Relaxed structures: amorphous Fe60P22B18

A learned potential made each cell by melting and quenching, and DFT then relaxed it at 0 K.

A cell of the glass, with its volume free (18 B, 60 Fe and 22 P atoms), relaxed in r2SCAN:
100
Lattice="10.2331 0 0 0 10.2331 0 0 0 10.2331" pbc="T T T"
Fe 1.249 2.54 0.134
P 10.133 4.417 0.079
Fe 3.137 6.028 0.245
Fe 2.482 10.087 0.399
Fe 8.098 5.613 0.518
Fe 0.612 6.577 0.519
P 4.216 3.469 0.567
B 6.662 7.02 0.749
P 7.815 1.836 0.797
B 4.829 7.02 0.96
Fe 6.522 3.659 1.11
Fe 8.72 8.191 1.121
Fe 5.379 1.315 1.209
P 0.6 9.098 1.251
Fe 5.859 8.677 1.539
Fe 9.532 0.7 1.664
Fe 9.221 3.266 1.771
Fe 3.05 8.064 1.772
Fe 3.078 1.904 1.973
B 2.083 6.216 1.964
Fe 6.053 5.875 2.236
B 3.938 6.263 2.23
P 9.389 6.315 2.278
P 3.94 9.991 2.283
P 0.89 2.122 2.382
Fe 3.094 4.282 2.35
P 8.017 9.57 2.778
Fe 1.64 10.202 2.85
Fe 7.389 1.818 3.044
P 7.637 4.286 3.038
Fe 0.906 7.712 3.003
B 6.835 7.976 3.402
B 5.361 1.867 3.468
Fe 5.952 10.07 3.461
B 4.625 5.546 3.647
B 3.921 2.742 3.781
Fe 5.619 3.842 3.802
Fe 8.784 7.768 3.822
Fe 2.754 6.198 3.871
Fe 4.866 7.733 3.885
Fe 9.747 2.814 4.12
Fe 3.742 0.78 4.182
Fe 9.348 5.175 4.161
Fe 9.749 10.204 4.239
P 1.247 4.693 4.286
Fe 2.028 2.663 4.43
B 3.571 4.286 4.439
Fe 6.933 6.161 4.634
Fe 2.644 8.751 4.72
P 1.598 0.535 5.028
P 8.295 1.492 5.224
Fe 0.749 6.694 5.346
Fe 6.067 1.494 5.382
Fe 7.25 9.025 5.421
P 4.898 9.62 5.446
Fe 4.718 5.532 5.668
P 9.547 8.408 5.73
P 6.21 3.829 5.846
P 2.942 6.916 5.932
P 8.805 5.668 6.248
Fe 0.183 1.658 6.484
Fe 0.451 4.245 6.486
Fe 2.867 4.038 6.554
Fe 3.127 0.775 6.682
Fe 8.266 3.365 6.664
Fe 1.012 9.42 6.822
B 1.71 5.963 7.147
B 6.795 7.915 7.127
Fe 3.749 8.632 7.156
Fe 6.75 5.853 7.289
Fe 7.975 0.982 7.352
P 5.085 1.866 7.375
Fe 0.014 6.951 7.546
Fe 5.955 9.748 7.513
Fe 8.575 8.888 7.652
B 1.424 2.852 7.782
Fe 5.25 4.048 7.837
Fe 3.702 6.185 7.894
B 5.422 7.333 8.016
B 9.834 0.329 8.18
Fe 3.298 2.772 8.545
Fe 9.04 5.077 8.499
Fe 1.553 0.941 8.581
Fe 9.618 2.558 8.639
B 2.47 9.295 8.62
Fe 1.574 4.697 8.788
Fe 4.107 0.437 8.898
P 2.008 7.245 8.928
Fe 6.587 1.9 9.148
P 7.135 4.159 9.077
B 3.755 4.591 9.19
P 8.948 7.32 9.282
Fe 6.887 8.056 9.317
Fe 0.456 8.896 9.277
Fe 5.546 5.814 9.63
Fe 4.262 8.246 9.553
Fe 8.286 10.22 9.679
B 0.058 0.677 9.92
P 5.92 9.945 9.906
B 3.22 1.734 10.205

A cell of the glass, with its volume free (18 B, 60 Fe and 22 P atoms), relaxed in r2SCAN:
100
Lattice="10.2789 0 0 0 10.2789 0 0 0 10.2789" pbc="T T T"
B 7.944 7.141 0.126
Fe 5.877 7.824 0.267
Fe 1.101 9.288 0.29
B 0.801 1.253 0.492
Fe 7.29 3.625 0.483
Fe 2.896 1.183 0.77
P 5.495 4.814 0.791
Fe 2.155 6.782 0.767
Fe 0.859 4.748 0.896
B 9.044 4.776 0.924
Fe 3.536 8.789 1.016
Fe 6.871 10.268 0.974
Fe 9.742 2.721 1.203
Fe 5.269 2.387 1.272
Fe 3.298 3.937 1.371
Fe 9.792 6.956 1.376
B 1.501 2.68 1.482
P 4.722 0.226 1.646
Fe 7.397 5.841 1.601
Fe 7.832 8.323 1.893
P 9.815 9.318 1.966
Fe 4.689 6.456 2.118
Fe 7.596 1.874 2.222
B 8.189 3.872 2.29
Fe 0.81 0.857 2.514
B 2.617 2.154 2.689
P 1.232 6.269 2.857
B 6.582 7.115 2.915
Fe 5.571 8.846 2.884
B 8.999 0.671 2.964
Fe 6.014 4.018 3.018
Fe 9.622 5.124 3.004
B 7.43 10.063 3.107
B 8.358 6.769 3.197
P 3.446 8.181 3.17
Fe 1.122 8.445 3.202
Fe 1.727 4.117 3.26
Fe 3.191 0.205 3.41
Fe 5.707 1.102 3.363
Fe 9.497 2.517 3.731
P 3.943 4.909 3.725
B 8.127 4.169 3.948
Fe 4.007 2.746 4.031
Fe 7.601 8.254 4.432
Fe 1.578 2.08 4.519
Fe 5.656 6.305 4.493
Fe 2.848 6.592 4.457
B 6.281 9.855 4.57
P 0.994 10.175 4.568
P 9.795 7.885 4.728
Fe 7.865 0.886 4.825
P 6.235 2.624 4.907
P 0.135 4.141 4.941
B 6.823 4.544 4.924
Fe 8.659 5.922 5.173
Fe 4.716 8.585 5.213
Fe 4.925 0.856 5.715
Fe 2.693 0.171 5.936
Fe 8.265 3.27 5.967
P 3.015 2.576 6.087
P 6.731 7.373 6.185
P 2.079 5.793 6.316
Fe 0.295 0.971 6.426
P 2.756 8.076 6.359
Fe 9.143 9.231 6.471
Fe 6.623 5.328 6.699
Fe 6.59 9.563 6.681
Fe 5.053 3.059 6.829
P 8.385 1.163 6.982
Fe 0.207 4.862 7.018
P 0.739 2.866 7.659
Fe 2.699 4.207 7.731
P 8.443 5.063 7.698
Fe 4.212 9.385 7.678
Fe 1.538 9.528 7.836
P 5.596 1.199 7.913
P 4.887 4.999 7.869
Fe 5.404 7.311 8.003
Fe 3.191 1.417 8.149
Fe 7.158 3.045 8.284
Fe 7.776 7.811 8.343
P 10.116 8.134 8.28
Fe 1.706 6.621 8.501
Fe 7.484 0.253 8.75
B 6.08 9.088 8.793
Fe 9.97 1.021 8.93
B 0.933 4.714 8.994
Fe 9.39 3.747 9.28
Fe 6.894 5.548 9.328
P 3.455 7.879 9.286
B 1.67 0.685 9.399
Fe 9.635 6.2 9.372
Fe 4.322 3.187 9.456
B 3.017 9.875 9.463
Fe 1.651 2.834 9.686
Fe 4.117 5.801 9.711
Fe 4.943 0.26 9.768
B 2.469 4.787 9.809
Fe 8.943 8.998 10.058
P 8.099 1.689 10.221

A cell of the glass, with its volume free (18 B, 60 Fe and 22 P atoms), relaxed in r2SCAN:
100
Lattice="10.2477 0 0 0 10.2477 0 0 0 10.2477" pbc="T T T"
Fe 7.807 6.788 0.004
Fe 6.666 4.32 0.214
B 0.159 0.998 0.561
Fe 0.194 7.813 0.727
Fe 2.629 9.164 0.737
Fe 4.943 2.383 0.819
P 5.607 6.22 0.813
B 2.41 7.164 0.824
Fe 9.26 4.23 1.117
Fe 1.491 5.405 1.235
P 6.517 0.719 1.3
P 3.136 1.015 1.308
P 3.13 3.73 1.341
B 0.758 9.686 1.421
Fe 8.393 1.992 1.516
Fe 1.331 2.515 1.595
Fe 6.107 8.306 1.727
P 8.33 7.946 1.858
P 7.302 4.006 2.348
Fe 3.818 6.584 2.297
P 10.046 0.891 2.52
Fe 5.088 4.395 2.453
Fe 9.599 6.214 2.647
Fe 4.79 0.064 2.748
Fe 1.671 7.824 2.662
P 0.416 4.122 2.884
Fe 9.92 8.945 2.924
Fe 7.74 10.109 2.867
Fe 1.99 0.115 3.077
Fe 3.669 2.21 3.295
Fe 6.57 2.144 3.374
Fe 2.64 4.414 3.401
B 1.318 5.984 3.409
P 3.415 8.702 3.756
Fe 8.769 3.857 3.88
Fe 7.872 7.611 4.039
Fe 0.961 2.219 4.13
B 4.287 5.46 4.189
Fe 5.26 7.263 4.186
P 6.332 9.205 4.188
Fe 6.44 5.08 4.435
Fe 0.213 7.33 4.715
Fe 2.646 6.817 4.847
P 9.074 9.492 4.763
P 8.756 5.772 4.908
P 5.25 1.388 5.037
Fe 4.64 3.575 5.085
Fe 0.826 4.717 5.136
B 2.483 3.287 5.179
P 1.373 0.266 5.317
P 8.539 2.262 5.298
B 3.039 4.877 5.437
Fe 4.606 9.573 5.472
Fe 7.218 0.489 5.607
Fe 3.197 1.543 5.947
Fe 9.685 0.666 6.207
Fe 4.587 5.851 6.327
Fe 7.029 6.507 6.285
B 2.783 9.707 6.299
Fe 7.985 4.234 6.51
Fe 8.816 8.311 6.537
Fe 1.052 2.46 6.559
B 5.944 4.424 6.609
P 5.427 7.982 6.671
Fe 9.67 6.135 6.895
P 1.11 7.548 6.852
Fe 5.795 2.358 7.091
Fe 2.093 5.48 7.172
P 0.137 4.234 7.44
Fe 3.335 7.924 7.378
Fe 3.74 3.766 7.593
Fe 8.291 2.138 7.651
Fe 3.87 0.26 7.848
P 8.528 10.117 7.93
Fe 6.258 0.181 7.951
B 8.193 6.561 8.112
B 3.777 6.037 8.246
Fe 7.093 8.236 8.181
Fe 1.579 9.497 8.156
P 2.232 1.729 8.302
B 6.845 3.719 8.255
Fe 6.096 5.705 8.49
B 5.012 8.674 8.575
Fe 9.733 8.179 8.748
Fe 0.127 1.08 8.79
B 4.913 1.64 8.913
Fe 8.691 4.602 8.85
B 5.325 3.301 9.091
B 3.368 9.053 9.128
Fe 1.726 6.714 9.173
Fe 1.278 3.627 9.447
Fe 6.919 1.939 9.617
P 9.236 2.586 9.803
Fe 4.02 4.786 9.877
Fe 4.077 7.323 9.893
B 6.04 8.024 9.876
P 10.021 5.865 10.044
B 0.537 9.73 9.994
Fe 7.872 9.455 10.218
Fe 4.899 10.142 10.182

A cell of the glass, with its volume free (18 B, 60 Fe and 22 P atoms), relaxed in r2SCAN:
100
Lattice="10.2476 0 0 0 10.2476 0 0 0 10.2476" pbc="T T T"
P 4.292 6.02 0.033
Fe 6.129 7.679 0.131
P 2.369 9.153 0.089
Fe 2.243 1.091 0.232
Fe 6.431 5.181 0.504
Fe 7.152 10.148 0.557
P 4.066 2.282 0.664
Fe 6.338 2.354 0.825
P 9.664 6.035 0.811
Fe 8.772 1.947 0.937
Fe 0.513 8.047 1.07
Fe 4.371 0.049 1.249
B 7.863 3.824 1.249
P 0.688 1.986 1.397
Fe 1.859 5.839 1.371
Fe 9.907 4.014 1.634
Fe 3.49 7.743 1.56
Fe 4.122 4.307 1.742
Fe 8.111 7.641 1.669
P 5.909 8.947 2.044
B 6.248 4.006 2.187
B 5.601 5.676 2.262
Fe 1.889 9.705 2.314
P 7.438 1.059 2.524
Fe 2.764 2.173 2.566
Fe 7.803 5.458 2.599
B 1.576 7.517 2.793
Fe 5.272 2.245 3.079
Fe 10.105 6.287 3.101
Fe 7.774 3.131 3.224
Fe 6.075 7.223 3.305
P 3.921 0.321 3.428
Fe 1.849 4.418 3.369
Fe 3.693 6.144 3.369
Fe 7.433 9.368 3.588
Fe 0.597 2.306 3.694
Fe 10.17 8.848 3.675
P 9.636 4.248 3.793
B 3.797 3.777 3.901
Fe 5.605 4.718 4.029
P 8.303 7.342 3.963
B 1.662 6.333 4.147
B 4.429 7.896 4.173
Fe 2.46 8.206 4.462
Fe 1.944 0.476 4.594
P 9.746 0.63 4.852
B 5.238 0.949 4.86
Fe 7.276 1.378 4.907
B 5.927 8.312 4.931
P 2.397 2.882 5.154
Fe 4.33 9.516 5.339
P 7.055 3.814 5.368
B 6.371 9.865 5.36
Fe 4.984 2.818 5.522
Fe 9.05 2.873 5.479
Fe 6.82 6.381 5.572
Fe 0.485 4.944 5.661
Fe 3.272 5.259 5.651
B 1.412 6.929 5.726
Fe 9.487 7.073 5.842
Fe 0.656 9.105 6.098
Fe 8.287 9.505 6.165
B 2.586 9.692 6.255
Fe 3.331 1.417 6.636
Fe 0.692 1.615 6.633
Fe 5.58 4.646 6.911
Fe 8.263 4.99 6.943
Fe 2.967 7.744 6.906
Fe 5.78 0.678 7.009
P 4.869 6.654 7.077
Fe 5.977 8.493 7.072
B 1.807 5.907 7.233
Fe 1.839 3.754 7.319
B 0.853 7.337 7.308
B 3.862 3.639 7.365
P 7.892 7.417 7.388
B 3.981 9.705 7.423
Fe 7.251 2.545 7.499
B 5.1 2.486 7.628
P 9.726 3.358 7.554
P 9.945 0.172 7.919
Fe 1.955 9.81 8.233
Fe 3.482 5.421 8.278
Fe 10.21 5.602 8.305
Fe 9.694 8.284 8.292
Fe 7.798 10.215 8.448
P 2.09 1.79 8.464
P 6.786 4.946 8.626
Fe 4.287 1.11 8.988
Fe 4.081 8.098 9.025
P 5.721 9.695 9.081
Fe 4.953 3.719 9.341
Fe 1.728 7.085 9.255
Fe 8.174 6.5 9.39
B 7.824 1.703 9.453
Fe 0.556 2.962 9.522
Fe 8.381 3.707 9.481
P 1.808 4.758 9.602
Fe 0.049 0.127 10.24
P 8.715 8.724 10.176
